Relaxed structures: SrFeO2Cl

Films of SrFeO2Cl were cut with (010), (100) or (110) faces. Each has the bulk's composition, and bare surfaces. Indices refer to the conventional cell of the ordered crystal (C2/m). The in-plane lattice was held at the bulk's, and all atoms relaxed.

The (010) surface of SrFeO2Cl (C2/m), 7.8 Å film, spin-polarized, not the ground state, relaxed in HSE06:
40
Lattice="9.4141 -0.0586 0 -2.2434 9.8413 0 0 0 18.8215" pbc="T T F"
Cl 2.892 3.328 6.274
Cl 4.278 6.455 6.274
O 1.265 0.278 6.483
Sr 5.892 3.905 6.489
Sr 1.279 5.878 6.489
O 5.906 9.504 6.483
O 8.165 2.921 6.558
O -0.994 6.862 6.558
Fe 9.063 1.267 6.705
Fe -1.893 8.516 6.705
Sr 2.533 1.101 8.312
Cl 5.479 1.614 8.33
Cl 1.692 8.169 8.33
Sr 4.638 8.681 8.312
Fe 8.567 3.494 8.413
O 6.918 4.694 8.437
O 0.252 5.088 8.437
Fe -1.396 6.289 8.413
O 0.157 1.857 8.511
O 7.014 7.926 8.511
O 8.135 3.005 10.31
O -0.964 6.777 10.31
O 1.374 0.168 10.385
Fe -0.274 1.368 10.408
Fe 7.445 8.414 10.408
O 5.797 9.615 10.385
Cl 2.813 3.248 10.491
Sr 5.759 3.761 10.51
Sr 1.411 6.022 10.51
Cl 4.357 6.535 10.491
Fe -0.771 3.595 12.116
Fe 7.942 6.188 12.116
Sr 2.401 0.957 12.332
O 0.127 1.941 12.264
O 7.027 4.584 12.338
O 0.143 5.199 12.338
O 7.043 7.841 12.264
Sr 4.77 8.825 12.332
Cl 5.4 1.534 12.547
Cl 1.771 8.249 12.547

The (010) surface of SrFeO2Cl (C2/m), 7.8 Å film, spin-polarized, not the ground state, relaxed in PBEsol:
40
Lattice="9.3599 0.002 0 -2.1689 9.5024 0 0 0 18.8215" pbc="T T F"
Cl 2.952 3.196 6.282
Cl 4.239 6.308 6.282
O 1.26 0.269 6.443
O 5.931 9.235 6.443
O 8.177 3.012 6.633
Sr 5.899 3.917 6.554
Sr 1.292 5.587 6.554
O -0.986 6.492 6.633
Fe 9.053 1.326 6.659
Fe -1.862 8.178 6.659
Sr 2.524 1.054 8.272
Cl 5.454 1.616 8.347
Cl 1.737 7.889 8.347
Sr 4.667 8.45 8.272
O 0.087 1.794 8.524
Fe 8.373 3.39 8.469
O 6.917 4.563 8.535
O 0.274 4.942 8.535
Fe -1.182 6.114 8.469
O 7.104 7.71 8.524
O 1.358 0.191 10.287
O 8.189 2.959 10.297
O -0.998 6.545 10.297
O 5.833 9.314 10.287
Fe -0.098 1.363 10.352
Fe 7.289 8.141 10.352
Cl 2.822 3.138 10.475
Sr 5.751 3.699 10.55
Sr 1.44 5.805 10.55
Cl 4.369 6.367 10.475
O 0.099 1.741 12.188
Fe -0.778 3.427 12.162
Fe 7.969 6.077 12.162
O 7.092 7.763 12.188
Sr 2.377 0.836 12.268
Sr 4.814 8.669 12.268
O 7.016 4.484 12.378
O 0.175 5.021 12.378
Cl 5.324 1.557 12.539
Cl 1.867 7.947 12.539

The (010) surface of SrFeO2Cl (C2/m), 7.8 Å film, spin-polarized, not the ground state, relaxed in r2SCAN:
40
Lattice="9.3557 -0.0598 0 -2.2307 9.8281 0 0 0 18.8215" pbc="T T F"
Cl 2.868 3.31 6.299
Cl 4.257 6.459 6.299
O 1.273 0.264 6.465
O 8.14 2.944 6.537
Sr 5.861 3.92 6.467
Sr 1.264 5.848 6.467
O -1.015 6.825 6.537
O 5.852 9.504 6.465
Fe 9.02 1.273 6.688
Fe -1.895 8.495 6.688
Sr 2.532 1.079 8.319
Cl 5.477 1.622 8.332
Cl 1.648 8.147 8.332
Sr 4.593 8.689 8.319
Fe 8.519 3.488 8.41
O 6.86 4.689 8.439
O 0.265 5.079 8.439
Fe -1.394 6.28 8.41
O 0.156 1.84 8.507
O 6.969 7.928 8.507
O 8.084 3.014 10.314
O -0.959 6.754 10.314
O 1.381 0.165 10.382
Fe -0.279 1.366 10.411
Fe 7.404 8.402 10.411
O 5.744 9.603 10.382
Cl 2.763 3.233 10.489
Sr 5.708 3.775 10.503
Sr 1.417 5.993 10.503
Cl 4.362 6.536 10.489
Fe -0.78 3.581 12.134
Fe 7.905 6.187 12.134
O 0.101 1.91 12.284
O 7.024 7.858 12.284
Sr 2.379 0.934 12.355
O 6.967 4.59 12.356
O 0.158 5.178 12.356
Sr 4.746 8.834 12.355
Cl 5.372 1.545 12.523
Cl 1.753 8.224 12.523

The (100) surface of SrFeO2Cl (C2/m), 9.5 Å film, spin-polarized, not the ground state, relaxed in HSE06:
20
Lattice="9.4141 0 0 0 3.9241 0 0 0 22.0931" pbc="T T F"
O 8.004 1.962 6.588
Sr 6.836 0 7.275
Cl 3.949 0 7.688
Fe 9.302 1.962 7.716
O 9.232 0 8.002
O 1.074 1.962 9.158
Cl 6.559 1.962 9.541
Fe 0.773 0 9.7
Sr 3.579 1.962 9.876
O 2.413 0 10.792
O 9.185 0 11.301
Sr 8.018 1.962 12.217
Fe 1.411 0 12.393
Cl 5.039 1.962 12.552
O 1.109 1.962 12.935
O 2.365 0 14.091
Cl 7.649 0 14.405
Fe 2.295 1.962 14.377
Sr 4.762 0 14.818
O 3.594 1.962 15.505

The (100) surface of SrFeO2Cl (C2/m), 9.5 Å film, spin-polarized, not the ground state, relaxed in PBEsol:
20
Lattice="9.3599 0 0 0 3.8812 0 0 0 22.0931" pbc="T T F"
O 7.989 1.941 6.687
Sr 6.816 0 7.389
Cl 3.961 0 7.752
Fe 9.276 1.941 7.842
O 9.241 0 8.117
O 1.115 1.941 9.287
Cl 6.521 1.941 9.578
Fe 0.906 0 9.718
Sr 3.579 1.941 9.92
O 2.419 0 10.813
O 9.112 0 11.28
Sr 7.952 1.941 12.173
Fe 1.265 0 12.375
Cl 5.009 1.941 12.515
O 1.056 1.941 12.806
O 2.289 0 13.976
Cl 7.57 0 14.342
Fe 2.254 1.941 14.251
Sr 4.715 0 14.704
O 3.542 1.941 15.407

The (100) surface of SrFeO2Cl (C2/m), 9.5 Å film, spin-polarized, not the ground state, relaxed in r2SCAN:
20
Lattice="9.3557 0 0 0 3.9375 0 0 0 22.0931" pbc="T T F"
O 7.971 1.969 6.572
Sr 6.801 0 7.279
Cl 3.915 0 7.701
Fe 9.273 1.969 7.704
O 9.204 0 7.983
O 1.091 1.969 9.158
Cl 6.538 1.969 9.535
Fe 0.776 0 9.698
Sr 3.567 1.969 9.884
O 2.414 0 10.807
O 9.112 0 11.286
Sr 7.959 1.969 12.209
Fe 1.394 0 12.395
Cl 4.988 1.969 12.558
O 1.079 1.969 12.935
O 2.321 0 14.11
Cl 7.611 0 14.392
Fe 2.253 1.969 14.39
Sr 4.725 0 14.814
O 3.555 1.969 15.522

The (110) surface of SrFeO2Cl (C2/m), 10.8 Å film, spin-polarized, not the ground state, relaxed in HSE06:
30
Lattice="9.4141 -0.0543 0 -1.1217 5.2972 0 0 0 23.0382" pbc="T T F"
Cl 3.055 3.471 6.329
Sr 5.685 4.172 6.703
O 7.877 3.501 6.964
O 0.925 1.044 7.729
Fe 8.794 2.084 7.715
O 7.731 0.558 8.071
Fe 8.361 4.796 8.423
Sr 2.378 2.427 9.023
O -0.005 3.322 9.102
Cl 5.362 2.987 9.313
Cl 2.734 5.257 10.071
Sr 6.797 0.53 10.313
O 8.067 5.065 10.434
Fe -0.325 3.546 11.072
O 1.34 2.411 11.34
O 8.049 2.069 11.698
Fe 0.3 0.989 11.966
O 0.199 4.713 12.605
Sr 2.591 3.95 12.725
Cl 5.532 4.521 12.967
Cl 4.026 1.494 13.725
O -0.02 1.213 13.936
Sr 7.01 2.053 14.015
Fe -0.094 4.981 14.616
O 1.658 3.922 14.968
Fe 0.595 2.396 15.323
O 8.464 3.436 15.309
O 1.511 0.979 16.074
Sr 3.704 0.308 16.335
Cl 6.333 1.009 16.709

The (110) surface of SrFeO2Cl (C2/m), 10.8 Å film, spin-polarized, not the ground state, relaxed in PBEsol:
30
Lattice="9.3599 0.0018 0 -1.0845 5.1322 0 0 0 23.0382" pbc="T T F"
Cl 2.967 3.507 6.491
Sr 5.658 3.959 6.712
O 7.871 3.35 6.89
Fe 8.794 1.986 7.648
O 0.962 0.918 7.702
O 7.683 0.491 8.039
Fe 8.309 4.598 8.394
Sr 2.344 2.288 9.064
O -0.133 3.03 9.195
Cl 5.337 2.888 9.319
Cl 2.761 5.088 10.127
Sr 6.801 0.548 10.274
O 8.183 4.991 10.436
Fe -0.168 3.482 11.029
O 1.314 2.392 11.33
O 8.047 2.009 11.708
Fe 0.169 0.917 12.009
O 0.093 4.542 12.603
Sr 2.56 3.853 12.765
Cl 5.516 4.445 12.912
Cl 4.024 1.513 13.719
O 0.134 1.369 13.843
Sr 7.017 2.113 13.974
Fe -0.033 4.935 14.644
O 1.678 3.91 14.999
O 8.399 3.483 15.336
Fe 0.567 2.415 15.39
O 1.49 1.051 16.149
Sr 3.703 0.442 16.326
Cl 6.394 0.894 16.547

The (110) surface of SrFeO2Cl (C2/m), 10.8 Å film, spin-polarized, not the ground state, relaxed in r2SCAN:
30
Lattice="9.3557 -0.0554 0 -1.1154 5.2936 0 0 0 23.0382" pbc="T T F"
Cl 2.944 3.663 6.417
Sr 5.65 4.161 6.668
O 7.856 3.496 6.923
O 0.959 1.028 7.7
Fe 8.765 2.075 7.68
O 7.688 0.552 8.033
Fe 8.331 4.782 8.401
Sr 2.379 2.421 9.041
O -0.001 3.293 9.098
Cl 5.353 2.984 9.283
Cl 2.694 5.255 10.112
Sr 6.753 0.533 10.28
O 8.029 5.073 10.413
Fe -0.328 3.546 11.07
O 1.349 2.404 11.347
O 7.98 2.072 11.691
Fe 0.302 0.986 11.968
O 0.186 4.696 12.625
Sr 2.577 3.943 12.758
Cl 5.52 4.515 12.926
Cl 3.976 1.493 13.755
O -0.025 1.238 13.94
Sr 6.951 2.055 13.997
Fe -0.116 4.987 14.637
O 1.641 3.924 15.005
O 8.371 3.448 15.338
Fe 0.564 2.402 15.359
O 1.474 0.981 16.115
Sr 3.679 0.315 16.37
Cl 6.386 0.813 16.621
